Relaxed point defects in NaGaTe2 (I4/mcm)

Each is one defect in a periodic cell, named by the atoms that it adds and removes. Nearby atoms may have rearranged, and its site needn't be the most stable one. Unless it was free, the lattice is the bulk crystal's, which may come from another functional.

Na in place of one Te atom (Ga12Na13Te23, charge +1), relaxed in r2SCAN+rVV10:
48
Lattice="-8.1594 8.1594 0 8.1594 8.1594 0 4.0797 4.0797 -10.21" pbc="T T T"
Te 2.366 6.437 -10.149
Te 2.684 14.925 -10.142
Ga 4.076 8.158 -8.888
Na 0.008 8.168 -8.486
Na -4.048 12.252 -8.489
Ga 0.017 12.252 -8.489
Ga 4.149 16.374 -8.481
Ga 8.037 12.121 -8.429
Na 3.877 12.428 -8.374
Na 0.186 16.111 -8.363
Te 5.503 6.768 -7.023
Te 2.679 9.585 -7.034
Te 1.369 5.439 -6.854
Te -1.424 10.817 -6.773
Te 1.454 13.685 -6.777
Te 5.531 14.879 -6.781
Te 2.65 17.772 -6.8
Te 6.681 10.75 -6.599
Ga 4.079 8.168 -5.281
Na 4.082 4.159 -5.168
Na 0.069 8.163 -5.163
Ga 0.013 12.244 -5.085
Na 0.013 16.312 -5.051
Ga 4.026 16.271 -5.118
Na 4.076 12.232 -5.05
Ga 0.033 4.104 -4.95
Te 2.622 6.722 -3.552
Te -2.63 9.616 -3.553
Te 5.479 9.55 -3.489
Te 1.451 10.81 -3.391
Te -1.423 13.699 -3.407
Te 2.66 14.895 -3.312
Te 1.424 2.712 -3.165
Te -1.371 5.493 -3.18
Ga 4.041 8.118 -1.802
Na -0.258 8.443 -1.835
Na -3.795 11.992 -1.837
Ga -4.006 8.232 -1.724
Na 8.163 8.188 -1.704
Na 4.115 12.235 -1.703
Ga 0.011 12.257 -1.701
Ga -0.109 3.972 -1.351
Na 1.997 6.076 -0.153
Te 5.203 6.503 -0.007
Te -2.584 6.797 -0.001
Te 2.432 9.296 -0.009
Te -5.441 9.651 -0.002
Te 1.474 13.703 -0.043

Na in place of one Te atom (Ga12Na13Te23, charge +3), loosely relaxed in r2SCAN+rVV10:
48
Lattice="-8.1594 8.1594 0 8.1594 8.1594 0 4.0797 4.0797 -10.21" pbc="T T T"
Te 2.465 6.546 -10.191
Te 2.709 14.96 -10.143
Na -0.182 8.287 -8.488
Na -3.948 12.058 -8.488
Ga 8.099 12.186 -8.505
Ga 0.043 12.282 -8.51
Ga 4.172 16.407 -8.485
Na 3.9 12.538 -8.396
Na 0.286 16.135 -8.381
Ga 3.458 7.509 -8.034
Te 1.451 5.546 -6.96
Te 5.561 6.711 -6.786
Te 2.652 9.64 -6.837
Te -1.388 10.852 -6.776
Te 1.476 13.705 -6.788
Te 5.559 14.92 -6.797
Te 2.689 17.808 -6.806
Te 6.74 10.794 -6.699
Ga 0.092 4.153 -5.101
Ga 4.129 8.228 -5.12
Na 0.1 8.331 -5.143
Na -3.933 12.34 -5.138
Ga 0.046 12.278 -5.076
Na 4.137 12.412 -5.051
Ga 4.061 16.307 -5.123
Na 0.203 16.374 -5.037
Te -2.606 9.641 -3.538
Te 1.507 2.705 -3.378
Te -1.384 5.586 -3.415
Te 2.678 6.777 -3.443
Te 5.586 9.653 -3.404
Te 1.492 10.857 -3.383
Te -1.377 13.733 -3.394
Te 2.69 14.934 -3.309
Ga -0.615 3.485 -2.156
Na -0.227 8.546 -1.809
Na -3.689 12.03 -1.803
Ga 4.117 8.192 -1.732
Ga -3.983 8.265 -1.707
Ga 0.044 12.29 -1.695
Na 3.934 12.359 -1.694
Na 0.118 16.18 -1.688
Na 2.072 6.156 -0.137
Te 5.31 6.567 -0.004
Te -2.534 6.798 -0.012
Te 2.487 9.396 -0.014
Te -5.45 9.705 -0.003
Te 1.505 13.742 -0.035

Na in place of one Te atom (Ga12Na13Te23, charge -1), relaxed in r2SCAN+rVV10:
48
Lattice="-8.1594 8.1594 0 8.1594 8.1594 0 4.0797 4.0797 -10.21" pbc="T T T"
Te 2.639 6.719 -10.174
Te 9.365 10.647 -10.201
Te 1.528 10.878 -10.189
Te 2.669 14.924 -10.152
Ga 4.311 8.435 -8.697
Na 4.091 4.27 -8.502
Na 0.174 8.171 -8.487
Ga 0.023 12.269 -8.489
Ga 4.153 16.402 -8.504
Ga 8.073 12.181 -8.448
Na 3.878 12.368 -8.35
Na 0.115 16.121 -8.349
Te 1.398 5.479 -6.886
Te 5.518 6.663 -6.76
Te -1.426 10.815 -6.788
Te 1.456 13.699 -6.766
Te 5.524 14.897 -6.824
Te 2.646 17.761 -6.821
Te 2.555 9.591 -6.737
Te 6.647 10.75 -6.723
Na 4.012 4.097 -5.165
Na 0.015 8.068 -5.15
Ga 4.039 8.114 -5.178
Na 8.123 8.149 -5.055
Ga 0.001 12.237 -5.075
Ga 4.022 16.262 -5.129
Ga 0.012 4.086 -5.035
Na 4.093 12.216 -5.044
Te 1.455 2.536 -3.487
Te -1.493 5.538 -3.457
Te -2.62 9.623 -3.548
Te 5.482 9.556 -3.463
Te 2.586 6.654 -3.402
Te 1.436 10.809 -3.373
Te -1.421 13.684 -3.382
Te 2.676 14.886 -3.28
Na -0.25 8.348 -1.851
Na -3.918 12.002 -1.858
Ga 4.063 8.135 -1.772
Ga -3.985 8.24 -1.71
Na 8.161 8.386 -1.709
Na 4.329 12.246 -1.695
Ga 0.024 12.267 -1.683
Ga 0.266 4.287 -1.559
Te 1.494 13.735 -0.056
Na 2.063 6.159 -0.05
Te 2.489 9.389 -0.016
Te -5.443 9.677 -0.003

Na in place of one Te atom (Ga12Na13Te23, charge +2, atomic moments summing to 0.6 μB), relaxed in r2SCAN+rVV10:
48
Lattice="-8.1594 8.1594 0 8.1594 8.1594 0 4.0797 4.0797 -10.21" pbc="T T T"
Te 2.492 6.563 -10.199
Te 1.55 10.876 -10.205
Te -1.38 13.781 -10.208
Te 2.701 14.953 -10.148
Na -0.157 8.284 -8.487
Na -3.946 12.089 -8.481
Ga 8.117 12.217 -8.51
Ga 0.036 12.279 -8.507
Ga 4.163 16.403 -8.49
Na 3.904 12.513 -8.384
Na 0.252 16.143 -8.367
Ga 3.392 7.475 -7.992
Te 1.463 5.556 -6.928
Te 5.536 6.682 -6.792
Te 2.605 9.636 -6.818
Te -1.395 10.843 -6.756
Te 6.703 10.779 -6.796
Te 1.474 13.709 -6.773
Te 5.553 14.92 -6.809
Te 2.689 17.807 -6.812
Ga 0.068 4.132 -5.106
Ga 4.113 8.211 -5.111
Na 0.108 8.286 -5.132
Na -3.965 12.348 -5.126
Ga 0.043 12.278 -5.071
Ga 4.063 16.305 -5.122
Na 4.171 12.411 -5.043
Na 0.194 16.403 -5.037
Te -2.596 9.643 -3.545
Te 1.557 2.674 -3.4
Te -1.382 5.615 -3.394
Te 2.678 6.758 -3.384
Te 5.599 9.683 -3.444
Te 1.492 10.856 -3.376
Te -1.378 13.737 -3.386
Te 2.694 14.93 -3.309
Ga -0.642 3.418 -2.233
Na -0.216 8.52 -1.81
Na -3.715 12.028 -1.812
Ga 4.149 8.222 -1.738
Ga -3.975 8.266 -1.697
Ga 0.041 12.287 -1.693
Na 3.994 12.373 -1.694
Na 0.135 16.231 -1.692
Na 2.077 6.173 -0.155
Te 5.334 6.585 -0.001
Te 2.516 9.441 -0.023
Te 1.501 13.74 -0.037

Na in place of one Ga atom (Ga11Na13Te24, charge -1, atomic moments summing to 0.6 μB), relaxed in r2SCAN+rVV10:
48
Lattice="-8.1594 8.1594 0 8.1594 8.1594 0 4.0797 4.0797 -10.21" pbc="T T T"
Te 1.438 10.816 -10.195
Te -1.442 13.678 -10.192
Te 5.532 17.76 -10.191
Te 2.639 14.845 -10.066
Na 4.093 4.183 -8.503
Na 0.151 8.178 -8.522
Na 4.12 8.172 -8.54
Na 8.002 8.152 -8.519
Na 4.086 12.075 -8.531
Ga -0.027 12.216 -8.475
Ga 8.121 12.201 -8.534
Ga 4.109 16.337 -8.466
Te 1.452 5.518 -6.927
Te 6.718 10.794 -6.784
Te 1.421 13.684 -6.815
Te 5.519 14.884 -6.775
Te 2.65 17.75 -6.782
Te -1.43 10.795 -6.714
Te 5.656 6.604 -6.601
Te 2.562 9.758 -6.646
Ga 4.068 8.153 -5.263
Ga 0.045 4.108 -5.148
Na 4.123 4.125 -5.092
Na 0.073 8.225 -5.113
Na 4.046 12.232 -5.108
Na -0.017 16.291 -5.093
Ga 4.055 16.289 -5.081
Ga 0.022 12.261 -5.031
Te -1.417 5.527 -3.468
Te 2.683 6.764 -3.463
Te 1.424 2.639 -3.444
Te -2.648 9.602 -3.431
Te 5.51 9.584 -3.442
Te 1.415 10.81 -3.302
Te -1.425 13.642 -3.291
Te 2.64 14.874 -3.324
Ga -0.007 4.086 -1.719
Na 4.047 4.115 -1.718
Na 0.032 8.139 -1.723
Ga -4.062 8.187 -1.677
Ga 4.089 8.153 -1.736
Na 8.115 8.162 -1.704
Na 4.083 12.219 -1.72
Ga -0.027 12.199 -1.601
Te -1.565 2.544 -0.275
Te 1.54 5.629 -0.305
Te 5.492 6.694 0
Te 2.643 9.583 -0.014

Ga in place of one Te atom (Ga13Na12Te23, charge +1), relaxed in r2SCAN+rVV10:
48
Lattice="-8.1594 8.1594 0 8.1594 8.1594 0 4.0797 4.0797 -10.21" pbc="T T T"
Te 2.705 6.834 -10.196
Te 1.638 10.868 -10.209
Te 2.709 14.974 -10.158
Na 0.021 8.173 -8.487
Ga 8.079 12.136 -8.534
Na -4.025 12.277 -8.496
Ga 0.111 12.303 -8.48
Ga 4.19 16.441 -8.526
Na 4.07 12.512 -8.415
Na 0.203 16.286 -8.436
Ga 4.009 8.215 -8.212
Te 1.389 5.457 -6.928
Te 6.632 10.675 -6.864
Te -1.357 10.868 -6.805
Te 1.523 13.735 -6.786
Te 5.551 14.942 -6.85
Te 2.7 17.801 -6.823
Te 5.455 6.658 -6.712
Te 2.465 9.507 -6.565
Ga 8.111 12.17 -5.245
Na 3.978 4.109 -5.135
Na -0.034 8.008 -5.125
Na 8.103 8.177 -5.083
Na 4.029 12.092 -5.093
Ga 0.064 12.283 -5.085
Ga 4.076 16.307 -5.132
Ga 3.97 8.027 -4.975
Te -1.612 5.435 -3.662
Te -2.562 9.663 -3.552
Te 1.384 2.608 -3.489
Te 5.475 9.522 -3.421
Te 1.473 10.856 -3.361
Te -1.368 13.729 -3.404
Te 2.538 6.602 -3.251
Te 2.722 14.945 -3.289
Ga -0.12 4.108 -2.001
Na -0.05 8.461 -1.792
Na -3.841 12.198 -1.779
Ga 4.052 8.105 -1.697
Na 8.188 8.198 -1.721
Ga -3.912 8.282 -1.745
Na 4.102 12.191 -1.724
Ga 0.056 12.311 -1.685
Te 1.544 13.768 -0.06
Ga 0.451 5.403 -0.01
Te 5.459 6.66 -0.005
Te 2.587 9.503 -0.009
Te -5.361 9.682 -0.01

Ga in place of one Te atom (Ga13Na12Te23, charge +3), loosely relaxed in r2SCAN+rVV10:
48
Lattice="-8.1594 8.1594 0 8.1594 8.1594 0 4.0797 4.0797 -10.21" pbc="T T T"
Te 6.646 13.577 -10.161
Te -1.367 13.73 -10.189
Te 9.427 10.703 -10.142
Te 2.708 14.928 -10.135
Te 2.449 6.578 -10.045
Ga 4.024 8.081 -8.535
Na -0.15 8.217 -8.479
Na -4.094 12.106 -8.462
Ga 4.124 16.415 -8.464
Ga 0.09 12.241 -8.421
Ga 8.073 12.182 -8.411
Na 4.078 12.456 -8.437
Na 0.211 16.299 -8.387
Te 2.783 9.74 -6.968
Te 1.445 5.582 -6.878
Te 5.576 6.77 -6.885
Te 1.514 13.738 -6.816
Te 5.545 14.955 -6.78
Te 2.66 17.839 -6.769
Te -1.37 10.85 -6.727
Te 6.774 10.814 -6.544
Na 4.212 4.221 -5.157
Ga 4.069 8.211 -5.244
Na 0.178 8.359 -5.159
Ga 0.044 4.314 -5.056
Ga -4.094 8.203 -5.114
Ga 0.113 12.295 -5.076
Na 4.119 12.461 -5.09
Na 0.133 16.305 -5.083
Te 2.697 6.819 -3.482
Te -2.588 9.674 -3.509
Te -1.52 5.617 -3.351
Te 5.637 9.459 -3.365
Te 1.542 10.869 -3.372
Te -1.363 13.715 -3.427
Te 2.609 15.023 -3.334
Te 1.396 2.851 -3.163
Ga -1.106 3.304 -2.293
Ga -3.988 8.276 -1.772
Na -3.593 12.201 -1.764
Na -0.065 8.386 -1.733
Ga 0.034 12.272 -1.683
Na -0.042 16.101 -1.655
Ga 4.044 8.137 -1.633
Na 3.798 12.436 -1.644
Ga 1.329 3.869 -0.516
Te -2.62 6.824 -0.024
Te 1.444 13.771 -0.008

Ga in place of one Te atom (Ga13Na12Te23, charge -1), relaxed in r2SCAN+rVV10:
48
Lattice="-8.1594 8.1594 0 8.1594 8.1594 0 4.0797 4.0797 -10.21" pbc="T T T"
Te 9.324 10.663 -10.206
Te 1.567 10.822 -10.167
Te 6.743 13.782 -10.194
Te 2.68 14.941 -10.154
Te 2.7 6.604 -10.11
Ga 4.29 8.347 -8.625
Na 4.14 4.156 -8.488
Na 0.168 8.116 -8.486
Ga 0.049 12.24 -8.494
Ga 8.031 12.203 -8.497
Na 4.123 12.366 -8.49
Ga 4.154 16.405 -8.5
Na 0.015 16.234 -8.438
Te 1.411 5.423 -6.857
Te 5.479 6.685 -6.773
Te 2.585 9.511 -6.752
Te -1.406 10.816 -6.771
Te 6.621 10.76 -6.779
Te 1.478 13.703 -6.814
Te 5.532 14.908 -6.813
Te 2.648 17.748 -6.807
Na 3.987 4.072 -5.144
Na 0.015 8.024 -5.115
Ga 3.961 8.027 -5.092
Na 8.046 8.095 -5.098
Na 4.075 12.161 -5.081
Ga 8.131 12.183 -5.092
Ga 0.03 12.27 -5.096
Ga 4.047 16.27 -5.105
Te 1.4 2.454 -3.511
Te 5.456 9.508 -3.461
Te -2.583 9.623 -3.526
Te -1.489 5.428 -3.438
Te 1.473 10.865 -3.385
Te -1.426 13.691 -3.397
Te 2.485 6.673 -3.26
Te 2.734 14.86 -3.268
Na -3.993 12.113 -1.78
Ga 0.145 3.973 -1.674
Ga -3.919 8.21 -1.703
Ga 3.989 8.179 -1.702
Na 8.099 8.221 -1.703
Na -0.024 8.492 -1.75
Na 4.327 12.132 -1.682
Ga 0.029 12.287 -1.685
Ga 0.963 5.945 -0.318
Te -5.4 9.649 -0.028
Te 1.469 13.772 -0.038

Ga in place of one Te atom (Ga13Na12Te23, charge +2, atomic moments summing to 0.6 μB), loosely relaxed in r2SCAN+rVV10:
48
Lattice="-8.1594 8.1594 0 8.1594 8.1594 0 4.0797 4.0797 -10.21" pbc="T T T"
Te 9.465 10.725 -10.154
Te 1.474 10.919 -10.207
Te 6.653 13.612 -10.18
Te 2.71 14.942 -10.108
Te 2.579 6.645 -10.037
Na -0.05 8.237 -8.471
Ga 4.213 8.236 -8.487
Na -4.058 12.201 -8.453
Ga 8.071 12.196 -8.458
Ga 0.054 12.318 -8.461
Ga 4.157 16.432 -8.463
Na 4.073 12.43 -8.404
Na 0.177 16.308 -8.383
Te 1.433 5.551 -6.896
Te 5.552 6.712 -6.76
Te 2.69 9.66 -6.85
Te -1.386 10.886 -6.759
Te 1.507 13.753 -6.805
Te 5.557 14.961 -6.772
Te 2.673 17.824 -6.77
Te 6.688 10.785 -6.694
Ga 4.002 8.118 -5.174
Ga 0.027 4.183 -5.141
Na 4.149 4.183 -5.125
Ga -4.101 8.176 -5.096
Na 0.118 8.292 -5.137
Ga 0.082 12.312 -5.08
Na 4.098 12.338 -5.079
Na 0.052 16.297 -5.079
Te -2.585 9.663 -3.504
Te 1.375 2.637 -3.416
Te -1.475 5.531 -3.399
Te 2.643 6.747 -3.364
Te 5.533 9.545 -3.383
Te 1.492 10.867 -3.376
Te -1.377 13.724 -3.396
Te 2.649 14.971 -3.299
Ga -0.919 3.271 -2.268
Ga -3.992 8.293 -1.734
Na -0.063 8.379 -1.733
Na -3.652 12.188 -1.746
Ga 0.027 12.28 -1.668
Na -0.052 16.152 -1.656
Ga 4.062 8.158 -1.635
Na 3.88 12.359 -1.649
Ga 1.347 4.263 -0.61
Te -5.465 9.742 -0.008
Te 1.473 13.775 -0.019

One Na vacancy (Ga32Na31Te64, charge -1), relaxed in r2SCAN+rVV10:
127
Lattice="-16.3188 0 0 0 -16.3188 0 -8.1594 -8.1594 13.6133" pbc="T T T"
Te -5.538 -14.896 -0.001
Te -13.626 -14.84 0.009
Te -9.591 -13.656 0.007
Te -1.472 -13.626 0.015
Te -13.666 -6.727 0.002
Te -9.592 -5.521 0
Te -1.421 -5.534 0.006
Te -14.845 -2.697 0.003
Te -2.697 -1.476 0.003
Ga -12.238 -16.318 1.701
Na -8.158 -16.319 1.7
Ga -4.088 -16.323 1.7
Ga -16.318 -12.232 1.702
Na -12.233 -12.224 1.705
Ga -8.159 -12.226 1.704
Na -4.093 -12.231 1.696
Na -16.317 -8.16 1.707
Ga -12.234 -8.161 1.701
Na -8.158 -8.161 1.702
Ga -4.094 -8.163 1.702
Ga -16.318 -4.082 1.706
Na -12.232 -4.089 1.709
Ga -8.161 -4.086 1.703
Na -4.091 -4.087 1.702
Te -13.623 -17.789 3.404
Te -5.537 -17.74 3.412
Te -10.786 -14.896 3.402
Te -2.699 -14.847 3.387
Te -6.728 -13.662 3.404
Te -14.844 -13.621 3.395
Te -17.745 -10.783 3.408
Te -9.594 -10.796 3.414
Te -13.661 -9.589 3.412
Te -5.522 -9.592 3.417
Te -10.799 -6.729 3.403
Te -2.664 -6.731 3.399
Te -14.896 -5.535 3.409
Te -6.728 -5.522 3.407
Te -17.794 -2.694 3.402
Te -9.594 -2.654 3.407
Na -16.32 -16.313 4.323
Ga -12.222 -16.34 5.099
Na -8.164 -16.316 5.105
Ga -4.099 -16.291 5.097
Ga -16.297 -12.221 5.096
Na -12.234 -12.241 5.111
Ga -8.159 -12.234 5.116
Na -4.078 -12.231 5.107
Na -16.323 -8.158 5.108
Ga -12.231 -8.16 5.114
Ga -4.091 -8.153 5.116
Ga -16.349 -4.1 5.101
Na -12.237 -4.084 5.11
Ga -8.168 -4.089 5.112
Na -4.088 -4.081 5.109
Na -8.16 -8.157 5.193
Te -14.892 -18.978 6.776
Te -6.727 -18.966 6.797
Te -18.984 -17.751 6.782
Te -10.789 -17.756 6.814
Te -13.659 -14.887 6.788
Te -5.536 -14.88 6.819
Te -17.752 -13.657 6.783
Te -9.6 -13.669 6.815
Te -14.884 -10.787 6.81
Te -6.735 -10.8 6.823
Te -18.969 -9.596 6.804
Te -10.801 -9.588 6.822
Te -13.673 -6.72 6.807
Te -5.524 -6.728 6.832
Te -17.759 -5.53 6.828
Te -9.593 -5.514 6.831
Na -16.33 -16.317 8.231
Na -20.402 -20.396 8.509
Ga -16.308 -20.397 8.499
Na -12.245 -20.396 8.507
Ga -8.151 -20.389 8.518
Ga -20.409 -16.331 8.497
Ga -12.237 -16.31 8.498
Na -8.159 -16.319 8.512
Na -20.403 -12.237 8.51
Ga -16.334 -12.232 8.494
Na -12.241 -12.237 8.51
Ga -8.172 -12.24 8.524
Ga -20.402 -8.175 8.522
Na -16.319 -8.161 8.508
Ga -12.248 -8.152 8.519
Na -8.167 -8.149 8.787
Te -14.882 -21.831 10.21
Te -6.728 -21.813 10.228
Te -17.751 -18.958 10.198
Te -9.602 -18.948 10.203
Te -21.832 -17.755 10.22
Te -13.679 -17.746 10.197
Te -18.966 -14.89 10.185
Te -10.81 -14.88 10.205
Te -14.891 -13.681 10.182
Te -6.722 -13.691 10.198
Te -17.761 -10.807 10.215
Te -9.593 -10.819 10.241
Te -21.821 -9.588 10.247
Te -13.694 -9.598 10.205
Te -18.951 -6.72 10.189
Te -10.827 -6.73 10.231
Na -16.324 -16.32 11.823
Na -20.396 -20.389 11.91
Ga -16.324 -20.393 11.904
Na -12.247 -20.4 11.906
Ga -8.189 -20.384 11.918
Ga -20.392 -16.312 11.905
Ga -12.245 -16.321 11.904
Na -8.163 -16.317 11.916
Ga -16.318 -12.253 11.9
Ga -8.135 -12.26 11.922
Na -20.392 -12.24 11.914
Na -12.239 -12.245 11.91
Na -16.323 -8.158 11.91
Ga -12.261 -8.186 11.92
Ga -20.381 -8.127 11.919
Na -8.159 -8.164 12.693
Te -14.888 -18.959 13.603
Te -23.059 -18.943 13.603
Te -18.958 -17.752 13.606
Te -10.815 -17.75 13.611
Te -13.683 -14.884 13.609
Te -14.893 -10.821 13.603
Te -18.944 -9.581 13.607
